Relaxed structures: I23 Bi12SiO20(100) on Fm-3m KBr(100)

1 cell of Bi12SiO20(100) on 5 of KBr(100), with [010] along [01-3]; the film is strained by +2.8% and +2.8% in the plane and −1.2% along its normal. The learned potential PET-MAD placed the film on the substrate, for up to three pairs of terminations. DFT then relaxed up to 6 Å on each side of the interface, with the rest of the substrate held and the rest of the film rigid, and the same atoms of each slab alone.

The interface (48 Bi, 30 Br, 30 K, 80 O and 4 Si atoms), relaxed in r2SCAN+rVV10:
192
Lattice="4.6282 9.2563 0 -9.2563 4.6282 0 0 0 51.2" pbc="T T F"
K -2.313 2.314 6.726
Br -4.628 4.626 6.709
Br 0 4.626 6.709
K -6.941 6.942 6.726
K -2.313 6.942 6.726
K 2.315 6.942 6.726
Br -4.628 9.254 6.709
Br 0 9.254 6.709
Br 4.628 9.254 6.709
K -2.313 11.57 6.726
Br -2.319 2.313 9.991
K -9.245 4.636 9.98
K -4.617 4.636 9.98
K 0.012 4.636 9.98
Br -6.947 6.941 9.991
Br -2.319 6.941 9.991
Br 2.31 6.941 9.991
K -4.617 9.264 9.98
K 0.012 9.264 9.98
Br -2.319 11.569 9.991
Br 0 0 13.261
K -2.314 2.314 13.261
Br -4.628 4.628 13.261
Br 0 4.628 13.261
K -6.942 6.942 13.261
K -2.314 6.942 13.261
K 2.314 6.942 13.261
Br -4.628 9.256 13.261
Br 0 9.256 13.261
K -2.314 11.57 13.261
K 0 0 16.533
Br -2.314 2.314 16.533
K -4.628 4.628 16.533
K 0 4.628 16.533
Br -6.942 6.942 16.533
Br -2.314 6.942 16.533
Br 2.314 6.942 16.533
K -4.628 9.256 16.533
K 0 9.256 16.533
Br -2.314 11.57 16.533
Br -4.622 13.861 19.699
Br 0.031 4.552 19.796
K -6.879 6.881 19.805
K -2.304 6.925 19.791
K 2.257 6.961 19.808
Br -4.649 9.291 19.773
K -2.349 2.279 19.873
Br -4.59 4.593 19.903
Br -0.02 9.252 19.885
K -2.263 11.559 19.861
K -4.615 13.838 22.788
K 0.072 4.741 23.009
Br -2.311 6.913 22.971
K -4.7 9.081 22.965
Br -6.881 6.673 23.111
Br 2.279 7.117 23.121
Br -2.251 2.083 23.307
Br -2.336 11.709 23.276
K -4.28 4.609 23.662
K -0.333 9.18 23.759
O 0.977 4.281 25.386
O -5.457 9.502 25.382
Bi -0.665 2.818 26.104
O -2.122 4.248 26.069
Si -6.865 9.2 26.14
O -2.315 9.542 26.057
Bi -3.792 10.951 26.106
O -4.851 5.417 26.331
O 0.382 8.343 26.348
Bi -6.903 5.606 26.358
Bi 2.433 8.155 26.356
O 2.105 5.923 27.091
O -6.578 7.842 27.08
O -2.12 1.085 27.192
O -2.339 12.675 27.193
Bi -3.8 4.039 27.593
Bi -0.658 9.732 27.609
Bi -0.702 5.922 27.677
Bi -3.753 7.838 27.68
O -0.319 3.63 28.068
O -4.135 10.127 28.068
O -7.987 5.78 28.323
O 3.534 7.979 28.318
O -2.762 5.648 28.467
O -1.702 8.123 28.473
O -5.38 4.842 29.114
O 0.927 8.915 29.116
Bi 1.49 3.057 29.226
Bi 2.739 9.996 29.248
Bi -5.944 10.705 29.225
Bi -7.192 3.764 29.251
O 0.099 5.905 29.634
O -4.562 7.85 29.63
O -3.214 2.563 30.018
O -1.238 11.192 30.025
Bi -4.722 6.01 30.84
Bi 0.269 7.747 30.842
O 0.017 2.858 30.871
O -4.472 10.9 30.871
Si 0.091 11.506 30.977
Bi -1.406 4.369 31.128
O -6.786 6.257 31.095
O 2.332 7.498 31.092
Bi -3.05 9.388 31.126
O -4.936 3.55 31.924
O 0.494 10.208 31.926
O 0.023 5.577 32.307
O -4.475 8.181 32.308
Bi -1.503 0.975 32.725
Bi -2.957 12.779 32.726
Bi 3.087 6.268 32.796
Bi -7.541 7.484 32.796
O -1.806 3.157 32.962
O -2.646 10.597 32.962
O -2.984 5.708 33.437
O -1.472 8.051 33.438
O 0.568 1.246 33.496
O -5.021 12.505 33.499
O -5.941 6.458 33.986
O 1.489 7.298 33.987
Bi -3.598 3.832 34.125
Bi -0.859 9.925 34.129
Bi -0.447 6.218 34.224
Bi -4.007 7.541 34.225
O -6.802 3.542 34.645
O 2.347 10.216 34.646
O 1.103 4.18 35.004
O -5.554 9.583 35
O -2.158 3.958 35.847
Bi -6.673 5.433 35.818
Bi 2.22 8.324 35.816
O -2.297 9.8 35.847
Si -6.852 9.192 35.953
Bi -0.736 2.446 36.102
O -4.61 5.184 36.069
O 0.157 8.571 36.071
Bi -3.72 11.311 36.104
O 2.006 5.865 36.9
O -6.448 7.894 36.902
O -2.161 1.239 37.284
O -2.291 12.519 37.283
Bi -0.643 5.837 37.702
Bi -3.817 7.918 37.701
Bi -3.855 3.954 37.772
Bi -0.599 9.798 37.772
O -0.332 3.655 37.938
O -4.12 10.099 37.938
O -8.415 5.737 38.414
O 3.958 8.022 38.413
O -2.706 5.563 38.475
O -1.746 8.188 38.472
O -5.453 4.984 38.964
O 1.001 8.772 38.962
Bi 1.455 2.983 39.105
Bi -5.912 10.774 39.101
Bi -7.389 3.904 39.2
Bi 2.936 9.855 39.201
O 0.187 5.872 39.585
O -4.646 7.885 39.584
O -3.212 2.461 40.049
O -1.237 11.309 40.047
O 0.063 2.856 40.826
Bi -4.705 6.081 40.785
Bi 0.257 7.676 40.791
O -4.515 10.908 40.822
O -6.8 6.271 41.011
O 2.352 7.481 41
Si 0.089 11.51 40.975
Bi -1.401 4.304 41.06
Bi -3.05 9.46 41.061
O -4.678 3.566 41.988
O 0.223 10.196 41.985
O -0.023 5.581 42.181
O -4.426 8.182 42.185
Bi 2.982 6.506 42.801
Bi -7.42 7.269 42.804
O -1.814 3.236 42.883
O -2.628 10.536 42.878
Bi -1.592 1.061 42.995
Bi -2.837 12.709 43.001
O -2.858 5.741 43.442
O -1.592 8.026 43.43
O -4.956 12.532 43.548
O 0.511 1.258 43.567
O 1.278 7.528 43.634
O -5.729 6.244 43.656
Bi -3.741 3.725 43.991
Bi -0.487 6.362 44.043
Bi -3.961 7.406 44.05
Bi -0.699 10.033 43.992
O -3.067 1.567 44.444
O -1.379 12.19 44.459

The strained slab of I23 Bi12SiO20(100) alone (48 Bi, 80 O and 4 Si atoms), relaxed in r2SCAN+rVV10:
132
Lattice="4.6282 9.2563 0 -9.2563 4.6282 0 0 0 33.6" pbc="T T F"
O 1.044 4.187 7.242
O -5.489 9.553 7.242
Bi -0.609 2.927 7.942
Bi -3.839 10.816 7.943
O -2.091 4.312 7.988
O -2.356 9.432 7.989
Si -6.852 9.185 8.053
Bi -6.85 5.588 8.304
Bi 2.403 8.157 8.302
O -4.806 5.572 8.442
O 0.359 8.173 8.442
O 2.069 5.883 9.007
O -6.515 7.862 9.01
O -6.89 3.47 9.069
O 2.443 10.274 9.069
Bi -3.756 4.05 9.492
Bi -0.691 9.694 9.493
Bi -0.674 6.01 9.597
Bi -3.777 7.735 9.596
O -0.277 3.561 9.931
O -4.17 10.181 9.932
O -7.908 5.773 10.204
O 3.458 7.971 10.204
O -2.756 5.66 10.411
O -1.692 8.083 10.409
Bi 1.499 3.056 11.13
Bi -7.156 3.721 11.142
O -5.341 4.771 11.086
O 0.893 8.972 11.086
Bi 2.708 10.022 11.143
Bi -5.95 10.688 11.129
O 0.143 5.901 11.539
O -4.593 7.843 11.539
O -3.211 2.566 11.937
O -1.235 11.178 11.94
O 0.019 2.851 12.789
Bi -4.721 6.003 12.758
Bi 0.271 7.74 12.759
O -4.47 10.893 12.788
Si 0.092 11.499 12.894
Bi -1.404 4.362 13.045
O -6.784 6.25 13.013
O 2.334 7.491 13.01
Bi -3.048 9.381 13.044
O -4.935 3.543 13.841
O 0.496 10.201 13.844
O 0.025 5.57 14.225
O -4.474 8.174 14.225
Bi -1.501 0.968 14.643
Bi -2.956 12.772 14.643
Bi 3.089 6.261 14.713
Bi -7.539 7.477 14.714
O -1.804 3.15 14.879
O -2.644 10.59 14.88
O 0.569 1.238 15.414
O -2.983 5.701 15.354
O -1.471 8.044 15.355
O -5.019 12.498 15.416
O -5.939 6.45 15.903
O 1.491 7.291 15.905
Bi -3.597 3.825 16.043
Bi -0.857 9.918 16.047
Bi -0.446 6.211 16.141
Bi -4.005 7.534 16.142
O -6.801 3.535 16.563
O 2.349 10.209 16.564
O 1.105 4.173 16.922
O -5.552 9.576 16.918
Bi -6.671 5.426 17.735
Bi 2.221 8.317 17.734
O -2.156 3.951 17.764
O -2.295 9.793 17.765
Si -6.85 9.185 17.87
Bi -0.734 2.439 18.02
O -4.609 5.177 17.986
O 0.158 8.564 17.989
Bi -3.718 11.304 18.021
O 2.007 5.858 18.818
O -6.446 7.887 18.82
O -2.16 1.232 19.201
O -2.289 12.512 19.201
Bi -0.642 5.83 19.619
Bi -3.815 7.91 19.619
Bi -3.853 3.947 19.689
Bi -0.597 9.791 19.69
O -0.33 3.648 19.856
O -4.118 10.092 19.855
O -8.413 5.73 20.331
O 3.96 8.015 20.33
O -2.705 5.556 20.393
O -1.745 8.181 20.39
O -5.451 4.977 20.881
O 1.003 8.765 20.879
Bi 1.457 2.976 21.023
Bi -5.911 10.767 21.019
Bi -7.388 3.897 21.117
Bi 2.937 9.848 21.118
O 0.188 5.865 21.503
O -4.644 7.878 21.502
O -3.211 2.454 21.966
O -1.235 11.302 21.965
O 0.064 2.849 22.743
Bi -4.704 6.074 22.702
Bi 0.259 7.669 22.709
O -4.513 10.901 22.739
O -6.798 6.264 22.928
O 2.354 7.474 22.918
Si 0.091 11.503 22.892
Bi -1.4 4.297 22.977
Bi -3.049 9.453 22.979
O -4.677 3.559 23.905
O 0.225 10.188 23.902
O -0.021 5.574 24.099
O -4.425 8.175 24.103
Bi 2.984 6.498 24.719
Bi -7.419 7.262 24.721
O -1.812 3.228 24.801
O -2.626 10.529 24.795
Bi -1.59 1.054 24.912
Bi -2.835 12.702 24.919
O -1.591 8.019 25.348
O -2.857 5.734 25.36
O 0.512 1.25 25.485
O -4.955 12.525 25.465
O -5.728 6.237 25.574
O 1.279 7.521 25.551
Bi -3.739 3.718 25.908
Bi -0.698 10.026 25.909
Bi -0.486 6.355 25.961
Bi -3.959 7.399 25.967
O -3.066 1.559 26.362
O -1.378 12.182 26.377

The interface (48 Bi, 30 Br, 30 K, 80 O and 4 Si atoms), relaxed in r2SCAN+rVV10:
192
Lattice="4.6282 9.2563 0 -9.2563 4.6282 0 0 0 51.84" pbc="T T F"
K -2.313 2.314 6.804
Br -4.628 4.626 6.788
Br 0 4.626 6.788
K -6.941 6.942 6.804
K -2.313 6.942 6.804
K 2.315 6.942 6.804
Br -4.628 9.254 6.788
Br 0 9.254 6.788
Br 4.628 9.254 6.788
K -2.313 11.57 6.804
Br -2.319 2.313 10.069
K -9.245 4.636 10.058
K -4.617 4.636 10.058
K 0.012 4.636 10.058
Br -6.947 6.941 10.069
Br -2.319 6.941 10.069
Br 2.31 6.941 10.069
K -4.617 9.264 10.058
K 0.012 9.264 10.058
Br -2.319 11.569 10.069
Br 0 0 13.339
K -2.314 2.314 13.339
Br -4.628 4.628 13.339
Br 0 4.628 13.339
K -6.942 6.942 13.339
K -2.314 6.942 13.339
K 2.314 6.942 13.339
Br -4.628 9.256 13.339
Br 0 9.256 13.339
K -2.314 11.57 13.339
K 0 0 16.612
Br -2.314 2.314 16.612
K -4.628 4.628 16.612
K 0 4.628 16.612
Br -6.942 6.942 16.612
Br -2.314 6.942 16.612
Br 2.314 6.942 16.612
K -4.628 9.256 16.612
K 0 9.256 16.612
Br -2.314 11.57 16.612
Br -0.027 0.013 19.771
K 2.232 6.912 19.825
Br -4.623 9.228 19.837
K -2.343 2.335 19.88
Br -0.039 4.572 19.943
Br -4.626 4.664 19.909
K -6.974 6.969 19.884
K -2.317 11.56 19.855
K -2.22 6.958 20.006
Br 0.014 9.318 19.988
K -0.208 0.126 22.844
Br 2.297 7.033 22.976
K -4.635 9.112 22.998
K -4.552 4.604 23.082
Br -2.498 11.636 23.102
Br -7.007 6.833 23.269
Br -2.369 6.91 23.432
K -0.092 9.138 24.023
Br -2.382 2.315 24.11
K 0.147 4.849 24.297
Bi -5.037 11.192 25.744
O -4.248 9.181 25.856
O 2.246 5.395 26.004
Bi -5.976 3.287 26.153
Bi -8.763 5.478 26.317
O -0.998 10.426 26.422
Bi -6.277 7.819 26.481
O 0.572 8.108 26.621
O 0.6 2.973 26.716
O -0.776 5.635 26.836
O -3.329 12.308 26.766
O -6.798 5.556 26.985
Bi -2.75 8.185 26.989
O -4.206 6.652 27.32
O 3.344 7.282 27.5
Bi 0.768 9.966 27.535
Bi -1.398 3.846 27.567
Bi 1.19 6.35 27.603
O -4.993 3.397 28.008
O -0.407 0.819 28.173
O -6.209 8.543 28.516
O -3.55 9.283 28.652
Bi -4.729 5.348 29.009
O -2.705 4.901 29.344
Bi 4.03 8.196 29.296
O -0.475 9.695 29.259
O -0.261 3.813 29.371
O 1.983 8.479 29.528
Si -4.94 8.96 29.5
Bi -8.135 6.863 29.617
Bi -1.9 11.222 29.606
O -5.369 10.288 30.344
O -4.593 7.696 30.477
O -5.095 3.092 30.743
O -0.345 1.138 30.769
Bi 1.198 5.693 31.148
Bi -1.975 7.774 31.147
Bi -2.014 3.81 31.218
Bi 1.243 9.654 31.218
O 1.51 3.511 31.384
O -2.279 9.955 31.384
O -0.865 5.419 31.921
O -6.573 5.593 31.86
O 0.095 8.044 31.918
O -3.457 12.506 31.859
O -3.611 4.84 32.409
O 2.843 8.628 32.407
Bi -4.071 10.63 32.547
Bi 0.149 0.455 32.647
Bi -5.548 3.76 32.645
Bi -5.96 7.467 32.551
O 1.981 5.712 33.067
O -2.754 7.758 33.068
O -1.399 2.497 33.422
O 0.631 10.978 33.426
Bi -2.881 5.866 34.238
Bi 2.111 7.603 34.24
O -7.397 7.342 34.269
O -2.63 10.756 34.269
Si -2.696 2.106 34.375
Bi 0.436 4.225 34.526
O -4.944 6.113 34.493
Bi -1.208 9.244 34.524
O -5.083 11.982 34.49
O -3.095 3.406 35.322
O 2.336 10.064 35.324
O 1.865 5.433 35.705
O -2.634 8.037 35.706
Bi 0.339 0.831 36.123
Bi -5.744 3.379 36.124
Bi -5.699 7.34 36.194
Bi -4.328 10.752 36.194
O 0.036 3.013 36.36
O -0.805 10.453 36.36
O -1.143 5.564 36.835
O 0.369 7.907 36.836
O -6.847 5.73 36.894
O -3.179 12.361 36.897
O -4.099 6.314 37.383
O 3.331 7.154 37.385
Bi -1.757 3.688 37.523
Bi 0.983 9.781 37.527
Bi 1.394 6.074 37.622
Bi -2.165 7.397 37.623
O -0.439 0.815 38.044
O -4.961 3.398 38.043
O -6.312 8.664 38.402
O -3.713 9.439 38.398
O -0.316 3.814 39.245
Bi -4.832 5.289 39.216
Bi 4.061 8.18 39.214
O -0.455 9.656 39.245
Si -5.01 9.048 39.351
Bi 1.106 2.302 39.5
O -2.769 5.04 39.467
O 1.998 8.427 39.469
Bi -1.879 11.167 39.502
O -4.496 7.776 40.3
O -5.516 10.319 40.306
O -0.273 1.115 40.728
O -5.12 3.101 40.722
Bi -2.041 3.729 41.13
Bi 1.484 5.634 41.115
Bi -2.245 7.835 41.121
Bi 1.277 9.743 41.133
O 1.767 3.558 41.153
O -2.531 9.912 41.153
O -3.351 12.531 41.844
O -6.677 5.568 41.85
O -0.585 4.998 42.035
O -0.183 8.476 42.044
O -3.502 4.848 42.337
O 2.735 8.619 42.335
Bi -5.699 3.695 42.673
Bi -8.947 5.142 42.677
Bi -4.039 10.758 42.748
Bi -5.986 7.341 42.754
O 1.845 5.595 43.19
O -2.617 7.878 43.193
O -1.436 2.637 43.264
O 0.666 10.847 43.255
O -7.853 7.266 43.775
O -2.171 10.842 43.776
Bi 0.174 4.274 43.957
Bi -0.944 9.207 43.957
Si -2.7 2.109 44.212
Bi -3.194 5.5 44.329
O -5.197 5.857 44.285
Bi 2.429 7.971 44.332
O -4.824 12.243 44.28
O -3.215 3.42 45.028
O 2.439 10.055 45.024

The strained slab of I23 Bi12SiO20(100) alone (48 Bi, 80 O and 4 Si atoms), relaxed in r2SCAN+rVV10:
132
Lattice="4.6282 9.2563 0 -9.2563 4.6282 0 0 0 33.6" pbc="T T F"
Bi -5.138 11.206 7.1
O -4.269 9.304 7.431
O 2.239 5.422 7.457
Bi -6.017 3.323 7.593
Bi -8.781 5.504 7.744
Bi -6.274 7.922 7.935
O -3.443 12.425 8.006
O -6.751 5.491 8.17
O 0.43 8.112 8.199
O -1.251 10.459 8.211
O 0.718 2.97 8.365
O -0.833 5.721 8.492
Bi -2.71 8.331 8.507
O -4.202 6.75 8.819
O 3.307 7.405 8.839
Bi 0.67 9.964 9.038
Bi -1.376 3.883 9.087
Bi 1.169 6.368 9.085
O -5.003 3.508 9.4
O -0.32 0.808 9.643
O -6.186 8.587 9.961
O -3.524 9.337 10.199
Bi -4.705 5.418 10.446
Bi 4.016 8.19 10.711
O -2.706 4.871 10.805
O -0.459 9.701 10.82
O -0.276 3.792 10.896
O 1.982 8.516 10.962
Si -4.942 8.978 10.986
Bi -8.126 6.852 11.081
Bi -1.906 11.225 11.112
O -5.401 10.293 11.83
O -4.609 7.702 11.947
O -0.318 1.096 12.229
O -5.085 3.076 12.231
Bi 1.198 5.683 12.633
Bi -1.976 7.764 12.632
Bi -2.014 3.801 12.703
Bi 1.243 9.645 12.703
O 1.509 3.502 12.869
O -2.279 9.946 12.868
O -6.573 5.584 13.345
O -3.457 12.497 13.344
O -0.865 5.409 13.406
O 0.095 8.034 13.403
O -3.612 4.83 13.894
O 2.843 8.618 13.892
Bi -5.96 7.458 14.036
Bi -4.071 10.621 14.032
Bi 0.148 0.446 14.132
Bi -5.548 3.75 14.13
O 1.981 5.703 14.552
O -2.754 7.748 14.553
O -1.399 2.487 14.907
O 0.63 10.969 14.911
Bi -2.881 5.857 15.723
Bi 2.11 7.594 15.725
O -7.398 7.333 15.754
O -2.63 10.747 15.754
Si -2.696 2.096 15.86
Bi 0.435 4.216 16.011
O -4.945 6.103 15.978
Bi -1.208 9.235 16.009
O -5.083 11.973 15.975
O -3.095 3.397 16.807
O 2.336 10.055 16.809
O 1.864 5.424 17.19
O -2.634 8.028 17.191
Bi 0.338 0.822 17.608
Bi -5.744 3.369 17.609
Bi -5.7 7.33 17.679
Bi -4.328 10.743 17.679
O 0.035 3.004 17.845
O -0.805 10.444 17.845
O -1.143 5.554 18.32
O 0.369 7.898 18.321
O -6.847 5.72 18.379
O -3.179 12.352 18.382
O -4.1 6.304 18.868
O 3.33 7.144 18.87
Bi -1.757 3.679 19.008
Bi 0.982 9.772 19.012
Bi 1.394 6.064 19.107
Bi -2.166 7.388 19.108
O -0.44 0.806 19.529
O -4.961 3.389 19.528
O -6.312 8.655 19.887
O -3.713 9.429 19.883
O -0.316 3.805 20.73
Bi -4.832 5.28 20.701
Bi 4.061 8.171 20.699
O -0.456 9.647 20.73
Si -5.011 9.039 20.836
Bi 1.106 2.293 20.985
O -2.769 5.031 20.951
O 1.998 8.417 20.954
Bi -1.879 11.158 20.987
O -4.496 7.767 21.785
O -5.516 10.31 21.791
O -0.273 1.106 22.213
O -5.12 3.091 22.207
O 1.767 3.548 22.638
Bi -2.041 3.72 22.615
Bi 1.483 5.625 22.6
Bi -2.246 7.826 22.606
Bi 1.277 9.733 22.618
O -2.531 9.902 22.638
O -6.678 5.559 23.335
O -3.351 12.522 23.329
O -0.585 4.989 23.52
O -0.183 8.467 23.529
O -3.503 4.839 23.822
O 2.735 8.61 23.82
Bi -5.699 3.686 24.158
Bi -8.947 5.132 24.162
Bi -5.986 7.332 24.239
Bi -4.039 10.748 24.233
O -1.437 2.627 24.749
O 1.845 5.585 24.675
O -2.617 7.869 24.678
O 0.666 10.838 24.74
O -7.853 7.257 25.26
O -2.171 10.832 25.261
Bi 0.174 4.264 25.442
Bi -0.944 9.198 25.442
Si -2.701 2.1 25.697
Bi -3.195 5.491 25.814
O -5.197 5.848 25.77
Bi 2.429 7.962 25.817
O -4.825 12.234 25.765
O -3.215 3.411 26.512
O 2.438 10.046 26.509
